Relaxed surfaces of Mo7N12Hf (Cm)

Miller indices refer to the conventional cell with roughly a = 5.0 Å, b = 8.6 Å, c = 10.9 Å, beta = 108.0°. A slab's termination, or an adsorbate's site, needn't be the most stable one. Unless it was free, the lattice is the bulk crystal's, which may come from another functional.

A (112) slab (4 Hf, 28 Mo and 48 N atoms), relaxed in PBEsol with the first 29 atoms held:
80
Lattice="4.9634 0 0 1.727 15.5069 0 0 0 25.8433" pbc="T T F"
Mo 2.499 3.199 10.665
N 4.158 10.261 11.345
Mo 1.651 0.587 11.38
Hf 4.988 8.312 11.391
Mo 3.366 12.195 11.361
N 0.809 2.373 11.513
Mo 4.983 4.306 11.513
N 4.141 14.125 11.508
N 0.811 6.216 11.649
N 1.719 11.384 12.342
Mo 5.82 13.278 12.336
N 1.803 15.134 12.417
N 3.336 3.481 12.503
Mo 2.476 5.387 12.487
N 3.395 7.242 12.574
N 2.446 0.67 13.335
N 4.169 12.397 13.27
N 0.837 4.502 13.431
Mo 3.383 14.281 13.406
Mo 5.002 6.401 13.549
N 5.801 8.293 13.506
N 1.698 13.464 14.23
Mo 5.868 15.398 14.246
Mo 4.154 3.79 14.265
Hf 2.527 11.515 14.276
N 4.917 1.821 14.393
N 3.312 5.576 14.398
Mo 2.522 7.509 14.398
N 3.314 9.419 14.534
N 4.016 6.038 7.465
N 2.238 13.692 7.523
N 4.244 9.59 7.559
N 0.91 1.747 7.707
Mo 3.459 7.706 7.714
Mo 1.798 15.485 7.855
N 1.735 7.253 8.221
N 4.985 14.801 8.44
Mo 5.828 9.072 8.516
N 1.61 10.966 8.599
Mo 2.491 1.104 8.713
N 3.264 3.059 8.735
Hf 2.533 5.152 8.692
Mo 5.871 13.071 8.712
Mo 3.346 10.093 9.402
N 4.21 8.118 9.472
N 4.26 11.947 9.479
N 0.811 0.24 9.624
Mo 4.961 2.203 9.582
N 0.9 4.074 9.643
N 1.678 9.2 10.368
N 1.684 13.012 10.43
Mo 5.835 11.082 10.505
N 3.325 1.327 10.554
N 3.298 5.129 10.583
N 4.228 14.564 15.244
Mo 1.646 0.96 15.252
N 2.609 2.818 15.311
N 0.879 6.675 15.401
Mo 4.977 8.577 15.404
N 5.917 10.407 15.462
N 5.106 3.92 16.111
N 4.947 0.089 16.198
N 3.5 11.569 16.209
Mo 4.187 1.985 16.318
N 3.291 7.696 16.364
Mo 2.564 9.611 16.48
Mo 1.561 6.905 17.118
Hf 5.001 14.559 17.082
N 2.51 1.132 17.169
Mo 1.741 3.003 17.15
N 5.819 8.753 17.347
Mo 5.062 10.704 17.253
N 2.581 4.894 17.396
N 5.892 12.528 17.477
Mo 4.351 4.528 17.784
Mo 2.711 12.177 17.888
N 5.102 2.794 18.238
N 5.337 6.015 18.277
N 3.433 10.304 18.254
N 3.549 13.665 18.337

A (112) slab (4 Hf, 28 Mo and 48 N atoms), relaxed in PBEsol with the first 34 atoms held:
80
Lattice="4.9634 0 0 1.727 15.5069 0 0 0 26.7771" pbc="T T F"
N 1.667 9.195 11.319
N 1.67 12.974 11.384
N 3.297 1.299 11.48
Mo 5.843 11.078 11.455
Mo 2.499 3.199 11.598
N 3.298 5.09 11.555
Mo 1.651 0.587 12.314
Hf 4.988 8.312 12.325
N 4.158 10.261 12.279
Mo 3.366 12.195 12.295
N 0.809 2.373 12.447
Mo 4.983 4.306 12.447
N 4.141 14.125 12.442
N 0.811 6.216 12.583
N 1.719 11.384 13.276
Mo 5.82 13.278 13.27
N 3.336 3.481 13.437
Mo 2.476 5.387 13.421
N 1.803 15.134 13.351
N 3.395 7.242 13.508
N 4.169 12.397 14.203
N 2.446 0.67 14.269
Mo 3.383 14.281 14.339
N 0.837 4.502 14.365
N 5.801 8.293 14.439
Mo 5.002 6.401 14.483
Mo 4.154 3.79 15.198
Hf 2.527 11.515 15.21
N 1.698 13.464 15.164
Mo 5.868 15.398 15.179
N 4.917 1.821 15.327
N 3.312 5.576 15.332
Mo 2.522 7.509 15.332
N 3.314 9.419 15.468
N 1.652 8.386 7.474
N 1.732 5.116 7.557
Mo 0.852 6.62 7.764
N 4.091 6.275 8.369
Mo 3.263 8.064 8.514
N 4.128 9.747 8.52
N 2.258 13.672 8.461
N 0.918 1.719 8.654
Mo 1.807 15.451 8.789
Mo 5.808 9.05 9.423
N 4.994 14.779 9.355
Hf 2.624 5.087 9.464
N 1.667 7.03 9.511
N 1.593 10.961 9.529
Mo 2.497 1.075 9.645
N 3.294 2.997 9.675
Mo 5.882 13.037 9.65
N 4.162 8.201 10.389
Mo 3.328 10.111 10.375
N 4.264 11.958 10.424
Mo 4.973 2.178 10.525
N 0.815 0.212 10.564
N 0.917 4.06 10.588
Mo 1.616 0.97 16.191
N 2.559 2.911 16.236
N 4.219 14.575 16.184
N 0.875 6.68 16.328
Mo 4.998 8.584 16.331
N 5.918 10.403 16.409
N 4.939 0.082 17.13
N 3.493 11.597 17.15
Mo 4.15 1.922 17.194
N 4.958 3.721 17.238
N 3.344 7.695 17.296
Mo 2.568 9.633 17.423
Mo 1.714 3.383 17.862
Mo 1.765 6.891 17.959
Hf 4.942 14.586 18.04
N 2.505 1.245 18.103
Mo 5.059 10.704 18.198
N 5.862 8.713 18.299
N 5.863 12.541 18.421
N 1.992 5.165 18.585
Mo 2.693 12.197 18.809
N 3.438 10.33 19.204
N 3.506 13.701 19.281

A (11-4) slab (5 Hf, 35 Mo and 60 N atoms), relaxed in PBEsol with the first 35 atoms held:
100
Lattice="4.9634 0 0 1.5999 17.7019 0 0 0 27.2882" pbc="T T F"
N 5.741 11.099 11.411
N 4.121 14.97 11.707
N 3.309 6.247 11.88
Mo 3.304 16.887 11.917
N 2.576 1.024 12.039
Mo 2.505 8.156 12.082
N 3.403 9.999 12.207
N 1.633 13.8 12.554
N 0.837 5.085 12.721
Mo 5.761 15.708 12.771
Mo 4.959 6.976 12.936
N 1.62 17.594 12.871
N 0.81 8.883 13.035
Hf 4.17 1.956 13.333
Mo 4.978 10.812 13.363
N 4.16 12.6 13.431
Mo 3.323 14.456 13.539
N 3.362 3.875 13.61
Mo 2.522 5.719 13.693
N 4.096 16.353 13.756
N 3.281 7.607 13.938
N 1.661 11.478 14.234
N 0.848 2.755 14.407
Mo 5.806 13.394 14.445
Mo 5.008 4.664 14.609
N 1.716 15.234 14.566
N 0.942 6.507 14.734
N 4.136 10.307 15.081
N 3.34 1.593 15.248
Mo 3.3 12.215 15.298
N 4.122 14.102 15.398
Mo 2.499 3.484 15.463
N 3.313 5.391 15.562
Mo 2.517 7.32 15.89
Hf 3.309 16.166 15.86
N 4.841 3.495 7.523
N 4.618 6.985 7.588
N 5.719 12.596 7.598
N 5.228 16.077 7.579
Mo 4.156 5.333 8.125
Mo 4.98 14.239 8.231
N 2.468 1.81 8.269
Hf 4.187 8.846 8.417
Mo 4.953 17.678 8.399
Mo 1.562 3.651 8.452
N 2.365 5.418 8.532
N 3.336 10.813 8.477
Mo 2.459 12.632 8.622
N 3.201 14.427 8.861
N 4.937 0.738 9.129
N 5.777 9.713 9.308
Mo 4.091 2.665 9.352
Mo 4.938 11.637 9.566
N 5.019 4.554 9.679
N 5.838 13.529 9.8
N 4.085 17.272 10.024
Mo 1.642 1.476 10.202
N 3.307 8.54 10.185
N 2.426 3.337 10.314
Mo 2.466 10.448 10.378
N 3.243 12.346 10.514
Hf 1.671 5.406 10.865
Mo 2.483 14.303 10.882
N 1.662 16.088 10.909
Mo 4.181 0.242 11.012
N 0.871 7.351 11.079
N 4.933 2.134 11.191
Mo 4.992 9.215 11.178
N 1.694 9.117 15.99
Mo 5.812 10.961 16.058
N 0.868 0.376 16.172
Mo 4.992 2.231 16.226
N 1.62 12.889 16.33
N 0.821 4.155 16.492
N 4.169 7.995 16.765
Mo 3.342 9.914 16.989
N 4.937 16.969 16.981
N 4.212 11.778 17.128
Mo 2.531 1.185 17.166
N 3.423 3.032 17.31
N 1.688 6.761 17.589
N 2.497 15.775 17.74
Mo 0.845 8.718 17.851
Mo 0.029 0.043 18.03
N 1.628 10.665 17.974
N 0.784 1.94 18.119
Mo 5.034 4.006 18.209
Hf 5.839 12.659 18.217
Mo 3.368 7.544 18.596
N 4.143 5.71 18.697
N 4.157 9.358 18.771
Mo 4.105 16.624 18.849
N 4.998 14.817 18.9
N 3.33 0.633 18.985
Mo 0.957 6.299 19.321
Mo 1.761 15.14 19.438
N 1.404 4.502 19.478
N 2.351 13.477 19.543
N 1.783 8.04 19.667
N 2.509 16.927 19.888

A (023) slab (4 Hf, 28 Mo and 48 N atoms), relaxed in PBEsol with the first 33 atoms held:
80
Lattice="4.9845 0 0 0.8627 16.5381 0 0 0 25.66" pbc="T T F"
N 4.128 10.273 10.806
Mo 4.983 12.178 10.918
N 4.105 14.06 10.941
N 4.952 1.308 11.091
Mo 0.856 3.17 11.11
N 5.009 5.05 11.249
N 1.71 9.168 11.711
Mo 2.49 11.095 11.791
N 1.713 12.997 11.777
N 2.46 0.206 11.979
Mo 2.52 14.936 12.028
Mo 3.305 2.111 12.105
N 2.447 3.985 12.12
N 4.128 8.048 12.599
Mo 5.023 9.888 12.605
N 4.205 11.76 12.773
N 0.892 15.628 12.887
Mo 0.813 1.026 12.98
N 5.009 2.907 12.976
Hf 0.827 4.979 13.354
N 1.636 6.931 13.499
Mo 2.49 8.836 13.612
N 1.612 10.718 13.634
N 3.322 14.504 13.784
Mo 4.21 16.366 13.803
N 2.516 1.708 13.942
N 4.202 5.826 14.404
Mo 4.983 7.753 14.485
N 4.205 9.655 14.47
Mo 5.013 11.594 14.722
N 0.83 13.402 14.672
N 4.939 0.643 14.814
Mo 1.676 15.307 14.798
N 5.054 6.465 7.325
N 5.304 9.766 7.424
Mo 0.765 8.13 8.033
N 0.394 0.698 8.135
Hf 0.765 11.672 8.102
N 1.543 13.749 8.051
N 2.494 4.739 8.417
Mo 3.42 6.393 8.393
N 2.566 8.135 8.43
Mo 2.288 15.752 8.436
N 4.028 16.245 8.899
N 4.166 12.539 8.962
N 4.946 3.463 9.238
Mo 4.92 14.458 9.178
Mo 4.25 1.623 9.381
Mo 0.838 5.423 9.404
N 4.931 7.361 9.616
N 1.633 11.396 9.881
Mo 2.492 13.278 9.895
N 2.562 2.396 10.162
N 1.611 15.185 10.15
Mo 3.312 4.346 10.276
N 2.504 6.23 10.325
Hf 3.303 8.27 10.728
N 1.664 4.708 15.273
Mo 2.524 6.542 15.281
N 3.244 12.223 15.446
N 1.723 8.469 15.523
Mo 4.157 14.186 15.669
N 3.389 16.076 15.707
Hf 3.241 1.598 16.043
N 4.161 3.549 16.086
Mo 5.022 5.521 16.32
N 4.099 7.443 16.373
Mo 1.685 13.096 16.503
N 0.868 14.818 16.652
N 0.742 11.485 16.888
Mo 2.567 4.468 17.094
N 1.737 2.663 17.191
N 1.766 6.373 17.205
Mo 2.608 8.309 17.184
Mo 3.886 11.561 17.196
N 3.409 13.369 17.567
Mo 5.017 3.071 17.813
N 3.112 9.951 17.84
N 4.144 1.551 17.934
N 4.149 4.869 18.128

A (13-4) slab (6 Hf, 42 Mo and 72 N atoms), relaxed in PBEsol with the first 45 atoms held:
120
Lattice="8.6212 0 0 2.8608 13.2613 0 0 0 26.669" pbc="T T F"
N 4.259 10.696 11.401
N 10.094 10.696 11.384
N 2.812 4.24 11.527
N 8.685 4.238 11.502
N 7.166 10.637 11.458
N 5.733 4.153 11.609
Mo 1.438 5.824 11.779
N 2.849 7.21 11.798
N 5.716 7.201 11.808
N 8.646 7.192 11.831
Hf 2.854 12.438 11.756
N 1.407 0.745 11.934
N 4.282 0.747 11.932
Mo 7.202 8.629 11.914
N 7.219 0.732 11.969
Mo 5.769 2.148 12.033
Mo 4.282 8.719 11.979
Mo 10.048 8.738 11.954
Mo 2.851 2.247 12.107
Mo 8.618 2.268 12.08
N 5.796 9.151 13.326
N 8.582 9.151 13.343
N 4.387 2.693 13.444
N 2.868 9.092 13.4
N 7.134 2.695 13.469
N 1.435 2.608 13.551
Mo 5.761 4.279 13.721
N 7.172 5.665 13.74
Hf 7.177 10.893 13.698
N 4.348 5.647 13.773
N 1.417 5.656 13.75
Mo 2.903 7.084 13.856
Mo 5.749 7.193 13.896
Mo 8.605 7.174 13.921
N 5.782 12.448 13.911
N 2.845 12.463 13.874
N 8.59 12.461 13.876
Mo 1.471 0.603 13.975
Mo 4.32 0.723 14.022
Mo 7.174 0.702 14.049
N 7.19 7.547 15.342
N 4.284 7.606 15.285
N 10.118 7.606 15.268
N 2.836 1.15 15.411
N 8.71 1.148 15.386
N 5.896 12.811 7.123
N 8.432 0.131 7.411
N 2.428 7.045 7.401
N 5.666 7.009 7.845
N 8.472 7.309 7.808
N 8.804 10.314 7.819
N 4.174 4.056 7.948
N 2.875 10.522 7.883
Mo 7.019 11.573 7.914
Hf 8.608 2.223 7.99
N 7.251 3.813 8.001
N 1.336 3.87 8.009
Mo 9.722 8.488 7.971
N 5.641 10.337 8
Mo 4.366 11.934 8.104
Mo 5.68 5.163 8.163
Mo 10.245 11.995 8.186
Mo 8.592 5.372 8.332
Mo 2.811 5.504 8.304
N 8.531 12.34 9.193
N 5.792 12.234 9.515
N 7.093 5.701 9.628
N 4.326 5.76 9.649
N 2.96 12.223 9.614
N 1.396 5.692 9.719
Mo 5.736 7.405 9.712
N 9.994 8.74 9.844
N 7.162 8.761 9.838
Hf 4.275 0.631 9.949
N 4.311 8.727 9.884
Mo 2.879 10.183 9.933
N 2.901 2.228 10.016
N 5.692 2.241 9.972
N 8.592 2.239 9.975
Mo 5.721 10.267 10.048
Mo 8.602 10.271 9.982
Mo 1.458 3.668 10.092
Mo 7.139 3.746 10.146
Mo 4.284 3.773 10.151
Mo 1.532 2.79 15.407
Hf 2.902 9.357 15.379
N 5.742 1.132 15.491
N 5.731 4.133 15.722
N 8.7 4.051 15.834
Mo 7.207 5.529 15.796
N 7.18 10.893 15.82
N 2.869 4.09 15.879
Mo 1.447 5.636 15.879
Mo 4.305 5.648 15.875
N 4.288 10.87 15.872
N 10.124 10.867 15.886
Mo 8.645 12.361 15.923
Mo 2.9 12.449 16.012
Mo 5.749 12.432 15.993
N 5.838 6.159 17.231
N 2.876 6.016 17.293
N 8.52 6.035 17.326
Mo 5.713 1.421 17.385
Hf 7.167 7.895 17.353
N 4.365 12.679 17.448
N 9.979 12.809 17.429
N 7.313 12.902 17.42
N 4.354 2.613 17.597
Mo 8.561 4.068 17.828
Mo 5.75 4.176 17.761
Mo 9.932 10.809 17.83
Mo 7.241 10.915 17.753
N 7.112 2.695 17.896
N 8.572 9.468 17.936
Mo 4.43 10.793 17.852
N 5.854 9.505 18.008
Mo 3.01 4.248 18.057
N 2.87 10.417 18.758
N 1.395 3.865 18.95
N 4.472 4.61 19.119

A (011) slab (4 Hf, 28 Mo and 48 N atoms), relaxed in PBEsol with the first 30 atoms held:
80
Lattice="4.9845 0 0 -1.6296 13.4682 0 0 0 27.8858" pbc="T T F"
N 3.266 1.427 11.569
Mo 1.658 6.24 11.834
Hf 0.827 12.953 11.817
N 0.024 10.848 11.861
N 0.85 4.29 11.976
Mo 0.813 9.006 12.241
Mo 1.628 2.43 12.37
N 0.029 7.09 12.537
N 0.848 0.525 12.677
N 2.516 9.866 13.048
N 3.342 3.277 13.199
Mo 3.348 7.997 13.287
Mo 4.16 1.41 13.409
N 2.46 6.168 13.641
N 1.636 13.074 13.771
N -0.045 8.997 14.115
N 0.75 2.428 14.251
Mo 0.813 7.158 14.474
Mo 1.628 0.58 14.606
N -0.032 5.266 14.732
N -0.856 12.16 14.876
Mo 4.15 3.505 15.142
Hf 3.319 10.217 15.124
N 2.516 8.112 15.168
N 3.342 1.554 15.283
Mo 3.305 6.27 15.548
Mo 2.49 13.162 15.677
N 2.521 4.354 15.844
N 1.71 11.257 15.984
N 0.024 7.13 16.355
N 1.439 0.931 7.462
N 0.393 7.777 7.561
Mo 0.65 12.97 8.039
N -0.08 10.853 8.058
N 0.676 4.247 8.196
Mo 1.419 6.311 8.151
N 4.049 0.022 8.419
N 3.156 6.83 8.472
Mo -0.685 8.963 8.519
Hf 0.02 2.115 8.591
Mo 3.264 11.773 9.011
Mo 4.055 5.141 9.12
N 2.56 9.853 9.149
N 3.33 3.242 9.299
N -0.065 12.691 9.82
N 0.748 6.088 9.922
Mo 0.847 10.742 9.934
Mo 1.64 4.167 10.063
N -0.035 8.914 10.289
N 0.774 2.324 10.434
N 2.467 11.729 10.81
N 3.245 5.151 10.935
Mo 3.29 9.877 11.152
Mo 4.105 3.299 11.28
N 2.459 7.996 11.405
N 0.813 0.57 16.538
Mo 0.858 5.268 16.588
Mo 0.021 12.155 16.72
N -0.006 3.416 16.935
N -0.843 10.321 17.051
N 2.434 6.274 17.45
N 1.599 13.166 17.596
Mo 3.33 4.411 17.77
Mo 2.499 11.308 17.902
N 2.5 2.482 17.984
N 1.647 9.354 18.091
Mo 1.682 0.733 18.406
Hf 0.728 7.469 18.415
N 0.032 5.361 18.506
N -0.769 12.269 18.618
Mo 0.857 3.57 18.762
Mo 0.044 10.453 18.898
N 0.033 1.811 19.266
N -0.791 8.697 19.346
N 2.46 4.169 19.709
Mo 3.353 2.411 19.805
Mo 2.499 9.222 19.895
N 1.623 11.013 19.851
N 2.34 0.98 20.222
N 1.615 7.757 20.299

A (130) slab (5 Hf, 35 Mo and 60 N atoms), relaxed in PBEsol with the first 40 atoms held:
100
Lattice="8.6212 0 0 2.9095 10.5113 0 0 0 27.2941" pbc="T T F"
Mo 2.889 1.68 11.406
Mo 5.744 1.686 11.438
Mo 10.116 7.021 11.429
Mo 4.344 7.137 11.373
Mo 7.198 7.143 11.407
Mo 8.664 1.577 11.461
N 1.423 2.985 12.037
N 7.258 2.972 12.026
N 8.734 8.432 11.977
N 2.86 8.451 11.993
N 4.33 2.987 12.119
N 5.782 8.453 12.112
N 4.311 0.535 12.431
N 7.178 0.537 12.444
N 2.945 6.02 12.433
N 5.754 6.003 12.4
N 8.629 6.003 12.397
N 1.487 0.547 12.466
Hf 4.341 4.815 13.439
Mo 5.809 10.099 13.442
Mo 8.667 7.532 13.823
Mo 4.365 1.971 13.911
Mo 1.446 2.08 13.888
Mo 7.211 2.075 13.857
Mo 5.818 7.416 13.879
Mo 2.9 7.537 13.857
N 4.436 8.826 14.427
N 7.183 8.845 14.443
N 2.959 3.367 14.476
N 5.746 3.379 14.487
N 8.652 3.382 14.569
N 10.105 8.848 14.562
N 4.331 6.397 14.847
N 2.879 0.931 14.894
N 5.81 0.942 14.916
N 8.634 0.929 14.881
N 7.268 6.414 14.883
N 10.077 6.398 14.85
Hf 8.664 5.209 15.889
Mo 10.132 10.493 15.892
N 4.155 0.027 7.535
N 4.378 10.209 7.644
N 4.241 5.622 7.79
N 7.051 7.724 8.026
Mo 5.684 9.286 8.481
Mo 5.64 6.535 8.867
Mo 4.412 0.992 8.976
Mo 1.329 1.119 9.019
Mo 2.943 6.597 8.996
Mo 8.521 6.98 9.025
Mo 7.209 1.195 9.123
Hf 4.227 3.907 9.116
N 2.842 2.435 9.32
N 5.776 2.582 9.31
N 4.347 7.975 9.475
N 8.611 2.577 9.605
N 10.024 8.059 9.607
N 10.069 5.565 9.877
N 7.221 5.718 9.865
N 2.837 0.023 9.951
N 0.02 0.073 10.037
N 5.772 0.11 10.077
N 4.273 5.558 10.221
Hf 8.641 4.416 10.991
Mo 10.11 9.668 11.077
Mo 4.372 7.93 16.242
Mo 2.92 2.466 16.273
Mo 10.116 7.834 16.317
Mo 7.225 7.918 16.291
Mo 5.779 2.446 16.351
Mo 8.714 2.356 16.371
N 1.45 3.801 16.912
N 2.866 9.23 16.897
N 8.765 9.207 16.885
N 4.404 3.758 16.997
N 7.311 3.779 17.04
N 5.792 9.184 16.972
N 4.331 1.348 17.312
N 5.795 6.748 17.255
N 8.673 6.773 17.313
N 2.913 6.853 17.311
N 7.227 1.295 17.442
N 1.554 1.43 17.385
Hf 4.23 5.601 18.075
Mo 3.041 0.23 18.408
Mo 7.275 2.825 18.733
Mo 4.34 2.739 18.789
Mo 1.641 3.044 18.779
Mo 5.833 8.101 18.754
Mo 8.592 8.171 18.813
Mo 3.103 8.371 18.835
N 7.282 9.666 19.038
N 4.438 9.646 19.135
N 3.001 4.237 19.18
N 2.854 1.723 19.631
N 4.298 7.049 19.559
N 7.338 7.226 19.693
N 8.713 3.016 19.825
N 5.804 3.297 19.762
N 10.154 8.516 19.787

A (101) slab (6 Hf, 42 Mo and 72 N atoms), relaxed in PBEsol with the first 46 atoms held:
120
Lattice="8.5845 0 0 0 13.3132 0 0 0 26.6563" pbc="T T F"
N 0 10.377 11.175
N 4.292 3.566 11.325
N 2.94 10.428 11.263
N 5.644 10.428 11.263
N 1.376 3.601 11.385
N 7.208 3.601 11.385
Mo 1.451 9.993 12.61
Mo 7.134 9.993 12.61
Mo 2.843 3.178 12.737
Mo 5.741 3.178 12.737
N 2.863 8.458 12.748
N 5.721 8.458 12.748
Mo 4.292 9.922 12.718
Mo 0 3.118 12.84
N 0 8.513 12.798
N 1.438 1.639 12.889
N 7.146 1.639 12.889
N 4.292 1.683 12.933
Mo 0 0.283 12.95
Hf 4.292 6.908 12.955
N 4.292 11.938 13.118
N 1.352 11.989 13.206
N 7.233 11.989 13.206
N 0 5.127 13.267
N 2.916 5.162 13.328
N 5.668 5.162 13.328
Mo 2.842 11.554 14.552
Mo 5.743 11.554 14.552
Mo 1.449 4.739 14.68
Mo 7.135 4.739 14.68
N 1.429 10.019 14.69
N 7.156 10.019 14.69
N 4.292 10.074 14.741
Mo 0 11.483 14.661
N 2.854 3.201 14.832
N 5.731 3.201 14.832
Mo 4.292 4.679 14.783
Mo 4.292 1.844 14.893
N 0 3.244 14.875
Hf 0 8.469 14.898
N 0 0.186 15.06
N 2.94 0.237 15.149
N 5.644 0.237 15.149
N 4.292 6.688 15.21
N 1.376 6.723 15.271
N 7.208 6.723 15.271
N 1.522 0.379 7.593
N 5.644 5.48 8.644
N 2.928 5.474 8.728
N 7.297 11.999 8.716
N 0.006 5.667 8.839
Mo 0.1 0.15 8.891
Mo 2.81 0.098 8.887
Mo 1.523 6.742 8.946
Mo 4.287 6.928 8.918
Mo 7.053 6.723 8.972
N 4.279 12.056 8.99
Mo 5.775 13.221 9.011
N 7.215 8.748 9.243
N 1.315 8.813 9.241
N 4.276 8.763 9.183
N 1.408 11.811 9.184
Hf 4.322 3.842 9.311
Mo 0.053 10.638 9.275
N 0.021 1.98 9.397
N 5.658 2.005 9.366
N 2.974 2.088 9.426
Mo 2.843 8.462 10.678
Mo 5.726 8.452 10.68
Mo 1.461 1.641 10.812
Mo 7.145 1.608 10.798
N 4.285 6.93 10.845
Mo 8.576 8.346 10.767
Mo 4.309 1.533 10.9
N 7.111 6.831 10.897
N 1.462 6.856 10.885
N 0.016 0.136 10.97
N 2.834 0.077 10.957
N 5.755 0.054 10.958
Mo 4.273 11.982 11.029
Hf 0.011 5.29 11.175
Mo 1.468 13.077 16.502
Mo 7.128 13.091 16.505
Mo 2.828 6.282 16.631
Mo 4.281 13.012 16.601
Mo 5.744 6.289 16.689
Mo 8.57 6.261 16.746
Hf 4.293 9.959 16.699
N 2.873 11.533 16.656
N 5.709 11.54 16.656
N 8.581 11.604 16.714
N 1.41 4.768 16.786
N 4.308 4.79 16.819
N 7.137 4.779 16.804
Mo 8.562 3.436 16.871
N 4.317 1.739 16.956
N 7.229 1.741 17.009
N 1.418 1.756 17.002
N 0.061 8.308 17.056
N 2.899 8.283 17.16
N 5.642 8.372 17.492
Mo 0.035 1.334 18.43
Mo 5.73 1.319 18.406
Mo 2.843 1.47 18.405
Mo 1.496 7.96 18.571
Mo 7.352 8.109 18.552
N 4.317 0.104 18.673
Mo 4.599 4.464 18.678
N 2.745 6.32 18.662
Mo 4.114 7.679 18.701
Hf 8.574 11.618 18.688
N 1.436 13.137 18.687
N 7.153 13.152 18.668
N 5.849 3.3 18.8
N 5.525 6.217 18.846
N 8.544 6.669 18.811
N 0.05 3.092 18.883
N 3.302 2.984 19.284
N 8.323 9.512 19.253
N 2.916 8.751 19.667
